Relaxed point defects in Y2W2O9 (P21/c)

Each is one defect in a periodic cell, named by the atoms that it adds and removes. Nearby atoms may have rearranged, and its site needn't be the most stable one. Unless it was free, the lattice is the bulk crystal's, which may come from another functional.

One interstitial Y atom (O72W16Y17, charge +2, atomic moments summing to 1 μB), relaxed in r2SCAN:
105
Lattice="-4.7046 0 -8.6834 7.5366 -9.6274 0.0031 -7.5366 -9.6274 -0.0031" pbc="T T T"
W -5.38 -17.052 -8.37
O -2.677 -10.871 -8.303
W -5.452 -7.429 -8.32
Y -6.457 -13.907 -8.086
O -5.481 -11.452 -8.142
O -10.379 -10.71 -8.079
Y -6.403 -4.313 -8.111
O -5.585 -1.98 -8.118
O -1.227 -8.503 -7.898
O -4.584 -15.375 -7.769
O -8.79 -8.503 -7.837
O -4.544 -5.812 -7.79
O -3.323 -13.119 -7.523
O 0.65 -6.44 -7.47
O -3.3 -3.477 -7.507
Y 0.406 -10.132 -7.422
O -6.944 -6.52 -7.423
O -1.858 -15.306 -7.28
O -0.545 -12.463 -7.296
O -8.082 -12.354 -7.281
Y -7.209 -10.167 -7.308
O -1.86 -5.653 -7.323
Y -3.125 -9.208 -7.084
O 2.339 -8.683 -7.09
O -5.306 -8.656 -6.921
W -8.663 -7.231 -6.581
W -0.967 -7.088 -6.582
W -2.14 -12.155 -6.471
W -2.167 -2.449 -6.391
O -5.547 -13.447 -6.006
O -5.577 -3.938 -5.978
O -1.417 -10.459 -5.936
O -2.717 -17.194 -5.721
Y -3.68 -14.982 -5.701
O -3.808 -11.147 -5.696
O -8.982 -10.491 -5.711
O -2.764 -7.577 -5.709
Y -3.629 -5.392 -5.655
O -3.846 -1.741 -5.579
O -7.51 -8.271 -5.481
O 0.053 -8.309 -5.518
O 1.333 -10.621 -5.351
O -2.04 -13.328 -5.15
O -6.276 -10.563 -5.216
O -1.993 -3.736 -5.167
O -0.474 -15.493 -4.957
Y 3.199 -9.17 -4.984
O -0.383 -5.906 -4.956
O 2.32 -6.763 -4.892
O -5.259 -6.757 -4.802
W 2.105 -12.29 -4.715
W -5.434 -12.216 -4.692
Y -4.64 -9.039 -4.607
W 0.76 -6.99 -3.957
Y -0.361 -10.074 -3.87
W -6.873 -6.871 -3.929
O -6.955 -12.572 -3.803
O 0.511 -12.483 -3.837
O -4.208 -13.197 -3.729
Y -8.024 -10.002 -3.712
O -4.243 -3.688 -3.732
O -2.758 -15.472 -3.553
O -2.667 -5.917 -3.518
O 1.538 -8.668 -3.412
O 2.823 -10.942 -3.156
O -6.144 -8.544 -3.189
O -0.899 -17.427 -3.138
O -4.768 -10.873 -3.139
O -0.845 -7.913 -3.121
Y -1.115 -13.854 -3.047
O -1.996 -11.621 -2.991
O 4.311 -8.725 -3.023
Y -1.026 -4.292 -3.015
O -1.967 -2.1 -3.006
O -3.307 -8.743 -2.887
O 0.87 -15.242 -2.678
O 0.939 -5.777 -2.644
W -2.576 -16.735 -2.303
W -2.52 -7.19 -2.272
W 3.987 -12.057 -2.103
W -3.564 -11.938 -2.072
O 0.48 -10.569 -1.761
O -7.088 -10.512 -1.645
Y 2.606 -9.13 -1.505
O -2.862 -13.502 -1.368
O 3.349 -6.873 -1.431
O -2.816 -3.97 -1.382
O 2.257 -12.777 -1.301
O -4.076 -6.822 -1.344
O -1.424 -15.694 -1.231
O -5.272 -12.646 -1.245
Y -5.066 -9.064 -1.209
O -1.304 -6.159 -1.183
O -0.152 -13.436 -1.007
O -0.071 -3.813 -0.985
O 4.195 -10.772 -0.872
O -3.399 -10.697 -0.797
O 5.686 -8.446 -0.67
O 0.913 -17.226 -0.575
Y 1.828 -14.923 -0.586
O -1.868 -8.493 -0.619
Y 1.841 -5.167 -0.599
W 0.666 -11.829 -0.525
W 0.69 -2.124 -0.372
O 0.923 -8.022 -0.295

One interstitial W atom (O72W17Y16, charge +6), loosely relaxed in r2SCAN:
105
Lattice="-4.7046 0 -8.6834 7.5366 -9.6274 0.0031 -7.5366 -9.6274 -0.0031" pbc="T T T"
W -5.185 -17.156 -8.487
Y -6.125 -13.941 -8.442
W -5.37 -7.475 -8.306
O -5.577 -11.648 -8.226
O -10.311 -10.822 -8.107
O -2.814 -10.723 -8.112
O -5.512 -1.847 -8.117
Y -6.525 -4.423 -8.028
O -8.799 -8.585 -7.89
O -4.495 -15.521 -7.848
O -1.247 -8.392 -7.828
O -4.615 -5.806 -7.652
O -3.3 -13.147 -7.615
Y -7.064 -10.135 -7.47
O -3.323 -3.525 -7.517
O -0.513 -12.377 -7.372
Y 0.433 -10.081 -7.416
O -6.942 -6.602 -7.431
O -1.794 -15.339 -7.346
O -8.05 -12.817 -7.266
O -5.198 -8.781 -7.067
O 2.289 -8.601 -7.028
O 0.423 -5.908 -6.989
O -1.9 -5.551 -6.914
W -8.645 -7.307 -6.657
W -2.095 -12.09 -6.557
W -1.219 -7.284 -6.456
W -2.435 -2.231 -6.461
O -5.753 -13.597 -6.156
O -8.746 -10.629 -5.952
O -5.652 -3.76 -5.957
W -0.185 -4.421 -5.943
O -2.726 -17.204 -5.758
O -1.515 -10.524 -5.763
Y -3.589 -15.035 -5.748
O -3.98 -11.509 -5.75
O -2.758 -7.662 -5.652
O -3.822 -1.587 -5.556
O -7.532 -8.338 -5.518
O 0.04 -8.191 -5.466
Y -3.821 -5.267 -5.53
O -2.016 -13.332 -5.266
O 1.305 -10.525 -5.277
O -6.302 -10.67 -5.183
O -1.964 -3.673 -5.246
O -0.427 -15.553 -4.942
Y -4.453 -9.108 -4.905
Y 3.113 -8.974 -4.906
O -5.24 -6.852 -4.908
O 2.228 -6.693 -4.86
W -5.326 -12.229 -4.774
O -0.604 -5.849 -4.691
W 1.989 -12.18 -4.613
O -7.17 -13.043 -4.35
W -6.813 -6.971 -3.949
O -4.317 -13.396 -3.795
O 0.455 -12.42 -3.754
Y -7.993 -9.958 -3.766
W 0.784 -7.004 -3.774
O -4.255 -3.609 -3.77
Y -0.548 -10.078 -3.746
O -2.713 -15.578 -3.53
O -2.803 -5.941 -3.465
O -6.032 -8.677 -3.362
O 1.571 -8.583 -3.257
Y -1.061 -13.942 -3.194
O -4.794 -11.065 -3.213
O 2.835 -10.883 -3.189
O -0.825 -17.475 -3.071
O -2.08 -11.717 -3.069
O -0.829 -7.882 -3.092
O -3.218 -8.828 -2.986
O 4.292 -8.729 -2.96
O -1.928 -2.083 -2.98
Y -1.191 -4.34 -2.836
O 0.987 -15.364 -2.682
O 0.956 -5.716 -2.577
W -2.573 -16.809 -2.247
W -2.572 -7.23 -2.245
W -3.582 -12.144 -2.091
W 4.003 -11.921 -2.088
O -7.03 -10.688 -1.771
O 0.481 -10.438 -1.686
O -2.784 -13.677 -1.507
Y -4.941 -9.231 -1.412
O -4.142 -6.966 -1.358
O -5.273 -12.79 -1.257
O 2.312 -12.571 -1.286
O 3.428 -6.826 -1.313
O -2.928 -3.912 -1.339
O 0.053 -13.386 -1.213
Y 2.5 -9.063 -1.226
O -1.415 -6.134 -1.178
O -1.343 -15.807 -1.102
O -0.15 -3.861 -0.914
O -3.374 -10.895 -0.821
O 4.185 -10.667 -0.833
Y 2.03 -14.742 -0.692
O -6.59 -8.002 -0.671
O -1.84 -8.526 -0.619
O 5.648 -8.473 -0.571
W 0.72 -11.719 -0.47
O 0.926 -7.629 -0.508
Y 1.795 -5.292 -0.451
W 0.648 -2.227 -0.43

One interstitial W atom (O72W17Y16, charge +5, atomic moments summing to 1 μB), loosely relaxed in r2SCAN:
105
Lattice="-4.7046 0 -8.6834 7.5366 -9.6274 0.0031 -7.5366 -9.6274 -0.0031" pbc="T T T"
W -5.209 -17.136 -8.458
Y -6.2 -13.937 -8.404
W -5.378 -7.482 -8.305
O -5.572 -11.634 -8.21
O -10.316 -10.803 -8.127
O -2.808 -10.735 -8.119
O -5.516 -1.849 -8.13
Y -6.516 -4.424 -8.049
O -8.806 -8.575 -7.884
O -4.508 -15.505 -7.829
O -1.25 -8.413 -7.842
O -4.623 -5.807 -7.663
O -3.299 -13.145 -7.6
Y -7.091 -10.161 -7.467
O -3.322 -3.514 -7.542
O -0.514 -12.392 -7.376
Y 0.423 -10.088 -7.411
O -6.951 -6.595 -7.434
O -1.806 -15.335 -7.335
O -8.062 -12.696 -7.265
O -5.217 -8.781 -7.059
O 2.29 -8.61 -7.021
O 0.405 -5.978 -7.019
O -1.914 -5.565 -6.938
W -8.651 -7.301 -6.649
W -2.09 -12.091 -6.549
W -1.187 -7.288 -6.48
W -2.396 -2.237 -6.481
O -5.717 -13.597 -6.12
O -5.645 -3.783 -5.971
O -8.797 -10.566 -5.917
W -0.184 -4.397 -5.924
O -1.488 -10.525 -5.772
O -2.727 -17.204 -5.747
Y -3.599 -15.027 -5.729
O -3.956 -11.48 -5.741
O -2.743 -7.648 -5.66
Y -3.796 -5.277 -5.551
O -3.82 -1.623 -5.569
O -7.533 -8.322 -5.509
O 0.038 -8.238 -5.472
O -2.008 -13.331 -5.257
O 1.317 -10.549 -5.292
O -1.984 -3.664 -5.26
O -6.302 -10.66 -5.203
O -0.43 -15.543 -4.93
Y -4.441 -9.098 -4.907
Y 3.117 -9.007 -4.899
O -5.24 -6.837 -4.905
O 2.249 -6.719 -4.855
W -5.324 -12.219 -4.784
O -0.571 -5.901 -4.694
W 2.01 -12.204 -4.632
O -7.149 -13.015 -4.323
W -6.81 -6.963 -3.946
O -4.29 -13.373 -3.802
O 0.475 -12.441 -3.761
Y -0.506 -10.072 -3.757
Y -7.985 -9.955 -3.768
W 0.786 -7.005 -3.794
O -4.247 -3.628 -3.775
O -2.713 -15.571 -3.522
O -2.79 -5.939 -3.472
O -6.033 -8.667 -3.361
O 1.551 -8.618 -3.277
Y -1.064 -13.928 -3.168
O -4.797 -11.044 -3.212
O 2.839 -10.899 -3.189
O -0.827 -17.472 -3.068
O -2.066 -11.704 -3.068
O -0.831 -7.896 -3.079
O -3.229 -8.819 -2.987
O 4.289 -8.729 -2.951
O -1.928 -2.084 -2.982
Y -1.168 -4.344 -2.858
O 0.983 -15.36 -2.673
O 0.966 -5.734 -2.571
W -2.568 -7.23 -2.251
W -2.571 -16.803 -2.24
W -3.584 -12.12 -2.104
W 4.005 -11.937 -2.09
O -7.034 -10.676 -1.774
O 0.483 -10.461 -1.685
O -2.796 -13.66 -1.514
Y -4.955 -9.217 -1.407
O -4.143 -6.957 -1.362
O -5.271 -12.782 -1.27
O 2.31 -12.596 -1.285
O 3.42 -6.831 -1.317
O -2.915 -3.921 -1.347
O 0.031 -13.402 -1.177
Y 2.492 -9.074 -1.241
O -1.412 -6.137 -1.182
O -1.357 -15.796 -1.098
O -0.145 -3.859 -0.93
O -3.379 -10.868 -0.836
O 4.186 -10.678 -0.837
Y 1.995 -14.754 -0.669
O 0.927 -17.607 -0.646
O -1.85 -8.527 -0.614
O 5.648 -8.469 -0.565
W 0.714 -11.738 -0.461
O 0.92 -7.648 -0.499
Y 1.799 -5.289 -0.445
W 0.652 -2.222 -0.436

O in place of one Y atom (O73W16Y15, charge +1), loosely relaxed in r2SCAN:
104
Lattice="-4.7046 0 -8.6834 7.5366 -9.6274 0.0031 -7.5366 -9.6274 -0.0031" pbc="T T T"
W -5.36 -17.146 -8.298
W -5.413 -7.482 -8.316
Y -6.505 -13.974 -8.068
O -5.639 -11.589 -8.062
O -5.582 -2.024 -8.094
O -10.374 -10.803 -8.008
O -2.877 -10.737 -8.003
Y -6.379 -4.347 -8.001
O -1.216 -8.558 -7.858
O -8.812 -8.521 -7.888
O -4.583 -15.424 -7.743
O -4.572 -5.793 -7.736
O -3.331 -13.115 -7.474
O 0.614 -6.558 -7.516
O -6.884 -6.542 -7.493
O -3.312 -3.568 -7.483
O -1.763 -15.277 -7.427
Y 0.431 -10.161 -7.384
O -1.791 -5.721 -7.406
O -8.133 -12.436 -7.294
O -0.567 -12.361 -7.274
Y -7.241 -10.172 -7.298
O -5.197 -8.754 -7.068
O 2.351 -8.776 -7.111
W -1.083 -7.255 -6.627
W -8.683 -7.222 -6.64
W -2.148 -12.021 -6.413
W -2.173 -2.456 -6.389
O -5.627 -13.538 -5.954
O -5.611 -4 -5.864
O -2.667 -17.047 -5.759
Y -3.584 -14.933 -5.753
O -2.685 -7.57 -5.779
Y -3.555 -5.364 -5.771
O -8.937 -10.555 -5.707
O -1.497 -10.452 -5.695
O -7.475 -8.304 -5.569
O 0.111 -8.294 -5.558
O -3.889 -1.881 -5.56
O -3.89 -11.367 -5.543
O 1.18 -10.721 -5.368
O -6.223 -10.6 -5.28
O -1.994 -13.296 -5.154
O -2.017 -3.734 -5.125
O -0.426 -15.567 -5.043
O -0.467 -5.93 -5.039
Y -4.332 -9.205 -4.938
O -5.184 -6.738 -4.938
O 2.328 -6.631 -4.936
W 2.102 -12.211 -4.775
W -5.429 -12.281 -4.687
W -6.752 -6.976 -4.095
W 0.804 -6.924 -4.113
O -7.023 -12.455 -3.77
Y -0.345 -10.17 -3.758
Y -7.897 -10.148 -3.758
O -4.263 -13.271 -3.668
O 0.575 -12.43 -3.67
O 3.222 -9.46 -3.747
O -2.687 -15.492 -3.561
O -2.688 -5.899 -3.548
O -4.296 -3.459 -3.515
O -6.065 -8.611 -3.385
O -0.984 -17.591 -3.189
O 1.356 -8.523 -3.172
O -0.814 -7.975 -3.181
O -4.751 -10.888 -3.105
O 2.721 -10.663 -3.137
O 4.323 -9.099 -3.088
Y -1.028 -13.82 -3.047
O -3.229 -8.719 -3.028
Y -0.999 -4.301 -3.038
O -2.001 -11.651 -2.946
O -2.014 -2.086 -2.9
O 0.872 -15.383 -2.761
O 0.903 -5.693 -2.785
W -2.408 -16.722 -2.307
W -2.531 -7.16 -2.277
W -3.586 -11.976 -2.044
W 3.994 -12.147 -1.95
O -7.04 -10.513 -1.591
O 3.43 -7.122 -1.582
O 0.45 -10.516 -1.549
O -2.855 -13.537 -1.358
O -4.111 -6.86 -1.411
O -1.409 -15.634 -1.279
Y -5.064 -9.075 -1.324
O -1.32 -6.125 -1.271
O -5.285 -12.702 -1.22
O 2.242 -12.629 -1.209
O -2.811 -3.979 -1.229
Y 2.385 -9.128 -1.089
O -0.094 -3.838 -0.97
O -0.113 -13.44 -0.944
O -3.431 -10.71 -0.784
O 4.079 -10.735 -0.812
O -1.837 -8.482 -0.688
O 5.718 -8.458 -0.71
O 0.912 -17.252 -0.601
Y 1.725 -14.927 -0.61
Y 1.729 -5.296 -0.636
O 0.924 -7.609 -0.51
W 0.619 -11.792 -0.294
W 0.707 -2.171 -0.346

O in place of one Y atom (O73W16Y15, charge -1), loosely relaxed in r2SCAN:
104
Lattice="-4.7046 0 -8.6834 7.5366 -9.6274 0.0031 -7.5366 -9.6274 -0.0031" pbc="T T T"
W -5.412 -17.089 -8.35
W -5.325 -7.48 -8.383
Y -6.381 -13.918 -8.07
O -5.579 -11.612 -8.069
Y -6.512 -4.372 -8.107
O -5.606 -1.948 -8.081
O -10.393 -10.772 -7.993
O -2.865 -10.819 -7.907
O -8.809 -8.574 -7.935
O -1.241 -8.526 -7.845
O -4.593 -15.444 -7.732
O -4.646 -5.808 -7.678
O -7.005 -6.567 -7.525
O 0.595 -6.533 -7.485
O -3.314 -3.54 -7.468
O -1.879 -15.36 -7.364
O -3.339 -13.207 -7.416
O -8.086 -12.405 -7.269
O -0.607 -12.438 -7.265
Y -7.157 -10.183 -7.337
Y 0.261 -10.204 -7.309
O -1.889 -5.721 -7.283
O -5.175 -8.755 -7.1
O 2.286 -8.771 -7.122
W -8.629 -7.288 -6.702
W -1.126 -7.286 -6.626
W -2.195 -12.119 -6.38
W -2.147 -2.493 -6.39
O -5.67 -3.943 -6.005
O -5.599 -13.589 -5.897
O -2.71 -17.251 -5.793
Y -3.59 -15.046 -5.692
O -9.019 -10.528 -5.683
O -1.44 -10.546 -5.678
O -2.709 -7.609 -5.71
O -7.498 -8.375 -5.606
Y -3.669 -5.385 -5.647
O -3.873 -1.829 -5.596
O -3.877 -11.39 -5.487
O 0.066 -8.315 -5.513
O 1.319 -10.654 -5.326
O -6.225 -10.645 -5.294
Y 3.275 -9.297 -5.152
O -0.467 -15.629 -5.057
O -2.034 -13.379 -5.104
O -1.996 -3.745 -5.127
O -0.376 -5.882 -5.012
Y -4.373 -9.173 -4.95
O -5.279 -6.809 -4.904
O 2.336 -6.787 -4.862
W 2.092 -12.355 -4.689
W -5.422 -12.312 -4.648
W -6.879 -7.013 -4.022
W 0.717 -6.889 -4.005
O 0.503 -12.49 -3.773
O -4.307 -3.823 -3.769
O -7.021 -12.473 -3.744
Y -7.858 -10.16 -3.748
Y -0.363 -10.147 -3.747
O -4.275 -13.296 -3.605
O -2.622 -5.949 -3.553
O -2.638 -15.493 -3.541
O 1.629 -8.781 -3.525
O -6.067 -8.658 -3.379
O -0.991 -17.604 -3.207
O 2.845 -11.037 -3.24
O -4.765 -10.898 -3.087
O -0.707 -7.892 -3.111
Y -1.084 -13.835 -2.96
O -2.034 -11.654 -2.954
O -3.215 -8.749 -3.025
O 3.892 -8.544 -3.019
Y -1.128 -4.217 -2.942
O -1.993 -2.015 -2.945
O 0.85 -15.385 -2.747
O 0.915 -5.65 -2.721
O 2.501 -8.547 -2.424
W -2.518 -7.203 -2.27
W -2.545 -16.678 -2.194
W -3.604 -11.983 -2.013
W 3.938 -11.892 -2.001
O 0.373 -10.558 -1.627
O -7.045 -10.517 -1.582
Y -5.068 -9.09 -1.362
O -4.119 -6.861 -1.443
O -2.857 -3.892 -1.378
O -2.795 -13.499 -1.313
O 3.551 -6.523 -1.311
O -1.304 -15.662 -1.234
O -5.273 -12.691 -1.172
O 2.271 -12.663 -1.177
O -1.376 -6.085 -1.216
O -0.063 -13.423 -0.955
O -0.11 -3.815 -0.921
O -3.429 -10.695 -0.778
O 4.202 -10.715 -0.751
O -1.84 -8.472 -0.71
O 5.663 -8.407 -0.737
O 0.886 -17.296 -0.572
Y 1.739 -14.875 -0.608
O 0.889 -7.557 -0.606
Y 1.729 -5.29 -0.539
W 0.717 -11.706 -0.346
W 0.664 -2.151 -0.305

O in place of one Y atom (O73W16Y15, charge -3), loosely relaxed in r2SCAN:
104
Lattice="-4.7046 0 -8.6834 7.5366 -9.6274 0.0031 -7.5366 -9.6274 -0.0031" pbc="T T T"
W -5.412 -17.054 -8.391
W -5.356 -7.463 -8.315
Y -6.407 -13.95 -8.088
O -5.576 -11.627 -8.074
Y -6.495 -4.34 -8.121
O -5.602 -1.928 -8.09
O -10.391 -10.749 -8.033
O -2.868 -10.824 -7.926
O -8.79 -8.564 -7.913
O -1.208 -8.483 -7.774
O -4.576 -15.434 -7.732
O -4.679 -5.739 -7.662
O -6.998 -6.534 -7.498
O 0.598 -6.5 -7.472
O -3.33 -3.5 -7.48
O -3.33 -13.207 -7.412
O -1.856 -15.339 -7.339
O -8.098 -12.396 -7.279
O -0.596 -12.438 -7.251
Y -7.151 -10.195 -7.347
Y 0.278 -10.134 -7.311
O -1.895 -5.661 -7.293
O 2.276 -8.732 -7.131
O -5.214 -8.753 -7.048
W -8.619 -7.281 -6.675
W -1.121 -7.197 -6.581
W -2.186 -12.12 -6.383
W -2.168 -2.477 -6.394
O -5.67 -3.899 -6.002
O -5.613 -13.585 -5.914
O -2.709 -17.221 -5.809
Y -3.593 -15.043 -5.668
O -8.994 -10.51 -5.713
O -1.456 -10.532 -5.691
O -2.718 -7.565 -5.704
O -7.505 -8.36 -5.584
Y -3.695 -5.367 -5.638
O -3.854 -1.791 -5.582
O -3.876 -11.393 -5.492
O 0.055 -8.302 -5.515
O 1.304 -10.664 -5.325
O -6.221 -10.634 -5.299
O -2.028 -13.377 -5.1
Y 3.311 -9.254 -5.065
O -1.997 -3.737 -5.141
O -0.414 -15.599 -5.027
Y -4.358 -9.146 -4.941
O -5.222 -6.835 -4.908
O 2.335 -6.811 -4.929
O -0.421 -5.936 -4.93
W -5.428 -12.309 -4.663
W 2.07 -12.33 -4.663
W 0.789 -7.051 -3.979
W -6.832 -6.975 -3.971
O 0.493 -12.536 -3.766
O -7.029 -12.446 -3.768
Y -7.874 -10.101 -3.763
O -4.29 -3.812 -3.788
Y -0.42 -10.156 -3.75
O -4.287 -13.321 -3.628
O 1.545 -8.912 -3.637
O -2.629 -15.554 -3.543
O -2.665 -5.96 -3.525
O -5.979 -8.666 -3.404
O 2.842 -11.046 -3.206
O 4.35 -8.647 -3.191
O -0.737 -17.522 -3.118
O -4.765 -10.934 -3.092
O -0.821 -7.969 -3.127
O -2.038 -11.7 -2.955
O -3.248 -8.794 -2.98
Y -1.042 -4.319 -3.027
O -1.98 -2.025 -2.96
Y -1.099 -13.939 -2.925
O 0.856 -5.622 -2.767
O 0.957 -15.314 -2.739
O 1.767 -8 -2.537
W -2.488 -7.235 -2.279
W -2.638 -16.839 -2.243
W -3.608 -12.005 -2.02
W 3.98 -11.92 -2.016
O 0.349 -10.606 -1.65
O -7.052 -10.51 -1.612
Y -5.048 -9.084 -1.366
O -4.103 -6.904 -1.415
O -2.855 -3.93 -1.398
O -2.827 -13.537 -1.318
O 3.514 -6.582 -1.339
O -1.302 -15.725 -1.242
O -5.284 -12.698 -1.182
O 2.27 -12.688 -1.175
O -1.37 -6.121 -1.202
O -0.07 -13.45 -0.944
O -0.121 -3.798 -0.948
O -3.421 -10.716 -0.786
O 4.238 -10.781 -0.727
O -1.823 -8.504 -0.653
O 5.654 -8.44 -0.729
O 0.911 -17.304 -0.557
Y 1.77 -14.885 -0.593
Y 1.7 -5.317 -0.592
W 0.721 -11.73 -0.358
O 0.919 -7.522 -0.408
W 0.659 -2.14 -0.329

O in place of one Y atom (O73W16Y15, charge -5), loosely relaxed in r2SCAN:
104
Lattice="-4.7046 0 -8.6834 7.5366 -9.6274 0.0031 -7.5366 -9.6274 -0.0031" pbc="T T T"
W -5.441 -17.025 -8.368
W -5.377 -7.446 -8.388
Y -6.281 -13.774 -8.094
O -10.336 -10.747 -8.08
Y -6.521 -4.303 -8.117
O -5.49 -11.616 -8.039
O -5.502 -1.963 -7.972
O -8.782 -8.57 -7.936
O -1.185 -8.548 -7.814
O -4.597 -15.395 -7.73
O -4.67 -5.756 -7.724
O -3.051 -10.765 -7.601
O -7 -6.524 -7.52
O 0.578 -6.487 -7.511
O -3.274 -3.535 -7.514
O -1.858 -15.355 -7.361
O -3.287 -13.193 -7.447
Y -7.074 -10.255 -7.38
O -1.936 -5.733 -7.353
O -8.062 -12.382 -7.304
O -0.616 -12.379 -7.238
Y 0.316 -10.156 -7.205
O -5.189 -8.715 -7.108
O 2.277 -8.699 -7.114
W -8.625 -7.303 -6.689
W -1.132 -7.245 -6.633
W -2.223 -12.051 -6.366
W -2.164 -2.447 -6.412
O -5.644 -3.878 -6.063
O -5.61 -13.576 -5.865
O -2.699 -17.225 -5.804
Y -3.549 -15.01 -5.702
O -8.928 -10.516 -5.743
O -2.715 -7.611 -5.737
Y -3.697 -5.353 -5.7
O -3.817 -1.761 -5.686
O -1.431 -10.536 -5.58
O -7.484 -8.344 -5.6
O 0.067 -8.334 -5.557
O -3.898 -11.42 -5.336
O 1.324 -10.654 -5.293
O -6.232 -10.63 -5.268
O -1.974 -3.739 -5.185
O -0.408 -15.583 -5.06
O -2.076 -13.372 -5.104
O -0.428 -6 -5.062
Y -4.379 -9.159 -4.96
Y 3.139 -9.212 -4.902
O -5.212 -6.83 -4.938
O 2.344 -6.718 -4.92
W 2.127 -12.352 -4.659
W -5.456 -12.308 -4.6
W -6.83 -6.964 -4.005
W 0.77 -6.981 -4.018
O -4.288 -3.91 -3.888
O 0.542 -12.565 -3.78
O -7.089 -12.432 -3.73
Y -7.95 -10.097 -3.745
Y -0.3 -10.052 -3.709
O -2.62 -15.515 -3.57
O -2.674 -5.901 -3.582
O -4.351 -13.338 -3.545
O 1.484 -8.631 -3.476
O 2.939 -11.044 -3.403
O -5.996 -8.652 -3.414
O 4.372 -8.626 -3.163
O -0.746 -17.492 -3.146
O -0.873 -7.872 -3.147
O -2.086 -11.712 -3.012
O -4.818 -10.917 -3.023
O -3.291 -8.743 -3.009
Y -1.269 -4.091 -2.955
O -2.093 -1.953 -2.994
Y -1.086 -13.884 -2.934
O 0.956 -15.305 -2.774
O 0.861 -5.687 -2.759
W -2.623 -16.783 -2.26
W -2.524 -7.172 -2.329
W -3.595 -11.993 -2.02
W 3.871 -11.676 -1.804
O -0.028 -10.668 -1.617
O -7.105 -10.492 -1.584
O -4.155 -6.866 -1.461
Y -5.062 -9.077 -1.376
O 3.452 -6.596 -1.423
O -1.295 -15.66 -1.281
O -2.812 -13.509 -1.29
O -2.863 -3.737 -1.342
O 2.327 -12.853 -1.204
O -5.287 -12.712 -1.176
O -1.464 -6.032 -1.227
O 2.397 -10.58 -1.145
O -0.007 -13.354 -0.997
O -0.136 -3.781 -0.96
O -3.386 -10.689 -0.805
O 5.671 -8.353 -0.766
O 4.79 -10.729 -0.653
O -1.872 -8.439 -0.706
Y 1.723 -14.936 -0.602
O 0.828 -7.519 -0.636
Y 1.7 -5.289 -0.612
O 0.896 -17.278 -0.55
W 0.912 -11.633 -0.452
W 0.674 -2.137 -0.323

O in place of one Y atom (O73W16Y15, charge -2, atomic moments summing to 0.9 μB), loosely relaxed in r2SCAN:
104
Lattice="-4.7046 0 -8.6834 7.5366 -9.6274 0.0031 -7.5366 -9.6274 -0.0031" pbc="T T T"
W -5.395 -17.074 -8.386
W -5.357 -7.468 -8.349
Y -6.405 -13.956 -8.082
O -5.59 -11.628 -8.07
Y -6.506 -4.346 -8.102
O -5.604 -1.922 -8.079
O -10.387 -10.755 -8.019
O -2.888 -10.827 -7.91
O -8.781 -8.556 -7.929
O -1.242 -8.515 -7.849
O -4.583 -15.446 -7.717
O -4.651 -5.77 -7.688
O -6.975 -6.549 -7.517
O 0.591 -6.528 -7.483
O -3.326 -3.512 -7.476
O -1.841 -15.339 -7.351
O -3.338 -13.214 -7.415
O -8.101 -12.399 -7.268
Y -7.161 -10.196 -7.333
Y 0.278 -10.158 -7.294
O -1.886 -5.684 -7.311
O -0.603 -12.427 -7.247
O -5.189 -8.758 -7.09
O 2.284 -8.73 -7.111
W -8.617 -7.28 -6.681
W -1.123 -7.251 -6.648
W -2.202 -12.131 -6.38
W -2.166 -2.477 -6.388
O -5.666 -3.905 -5.999
O -5.614 -13.595 -5.899
O -2.704 -17.227 -5.821
Y -3.606 -15.054 -5.652
O -9.015 -10.511 -5.694
O -1.466 -10.536 -5.687
O -2.705 -7.577 -5.73
Y -3.677 -5.374 -5.663
O -7.493 -8.365 -5.598
O -3.872 -1.801 -5.589
O -3.882 -11.402 -5.489
O 0.034 -8.3 -5.528
O -6.225 -10.638 -5.295
O 1.304 -10.63 -5.286
O -2.04 -13.39 -5.103
Y 3.335 -9.27 -5.063
O -2.006 -3.735 -5.13
O -0.403 -15.607 -5.047
Y -4.354 -9.15 -4.959
O -0.386 -5.895 -4.982
O -5.207 -6.833 -4.921
O 2.345 -6.866 -4.817
W -5.435 -12.31 -4.654
W 2.075 -12.331 -4.664
W -6.815 -6.972 -3.985
W 0.703 -6.951 -3.987
O 0.484 -12.515 -3.77
O -7.033 -12.446 -3.754
Y -7.875 -10.091 -3.754
O -4.304 -3.796 -3.765
Y -0.449 -10.191 -3.747
O -2.611 -15.568 -3.552
O -4.291 -13.323 -3.618
O -2.637 -5.953 -3.555
O 1.53 -8.866 -3.539
O -5.956 -8.658 -3.407
O 2.839 -11.021 -3.212
O 4.383 -8.675 -3.191
O -0.718 -17.518 -3.122
O -4.755 -10.928 -3.088
O -0.733 -7.927 -3.098
O -2.038 -11.713 -2.951
O -3.18 -8.776 -3.019
Y -1.101 -4.237 -2.973
Y -1.096 -13.937 -2.931
O -1.989 -2.015 -2.935
O 0.843 -5.6 -2.76
O 0.956 -15.312 -2.748
O 1.867 -8.132 -2.439
W -2.608 -16.85 -2.251
W -2.519 -7.203 -2.275
W -3.611 -12.015 -2.014
W 3.954 -11.892 -1.997
O 0.345 -10.571 -1.633
O -7.044 -10.51 -1.601
Y -5.05 -9.103 -1.373
O -4.119 -6.882 -1.441
O 3.497 -6.632 -1.381
O -2.871 -3.901 -1.371
O -2.834 -13.549 -1.311
O -1.304 -15.736 -1.237
O -5.289 -12.698 -1.178
O 2.255 -12.666 -1.176
O -1.383 -6.094 -1.224
O -0.08 -13.444 -0.943
O -0.127 -3.796 -0.926
O -3.418 -10.72 -0.786
O 4.202 -10.737 -0.724
O -1.834 -8.477 -0.692
O 5.673 -8.451 -0.732
O 0.921 -17.308 -0.557
Y 1.748 -14.87 -0.588
Y 1.725 -5.3 -0.583
O 0.89 -7.528 -0.536
W 0.704 -11.719 -0.353
W 0.658 -2.138 -0.315
